Relaxed crystal structures

AlAsO4 (Cmmm), relaxed in HSEsol:
{"group": "Cmmm", "cell": {"a": 5.95, "b": 6.283, "c": 2.802}, "sites": [["Al", "2a", 0, 0, 0], ["As", "2c", 0.5, 0, 0.5], ["O", "4h", 0.2011, 0, 0.5], ["O", "4i", 0, 0.3106, 0]]}

AlOF (Cmmm), relaxed in r2SCAN:
{"group": "Cmmm", "cell": {"a": 5.946, "b": 6.654, "c": 2.818}, "sites": [["Al", "2a", 0, 0, 0], ["Al", "2c", 0.5, 0, 0.5], ["O", "4h", 0.2008, 0, 0.5], ["F", "4i", 0, 0.3111, 0]]}

LiAlH4 (Cmmm), relaxed in r2SCAN:
{"group": "Cmmm", "cell": {"a": 5.852, "b": 6.408, "c": 2.746}, "sites": [["Li", "2a", 0, 0, 0], ["Al", "2c", 0.5, 0, 0.5], ["H", "4h", 0.2158, 0, 0.5], ["H", "4i", 0, 0.3224, 0]]}

AlHO (Cmmm), relaxed in r2SCAN:
{"group": "Cmmm", "cell": {"a": 5.97, "b": 6.26, "c": 2.754}, "sites": [["Al", "2a", 0, 0, 0], ["Al", "2c", 0.5, 0, 0.5], ["O", "4h", 0.2012, 0, 0.5], ["H", "4i", 0, 0.3139, 0]]}

GaAsO4 (I41md), relaxed in r2SCAN:
{"group": "I4_1md", "cell": {"a": 6.282, "c": 5.801}, "sites": [["Ga", "4a", 0, 0, 0], ["As", "4a", 0, 0, 0.4821], ["O", "8b", 0, 0.1904, 0.7291], ["O", "8b", 0, 0.1932, 0.2603]]}
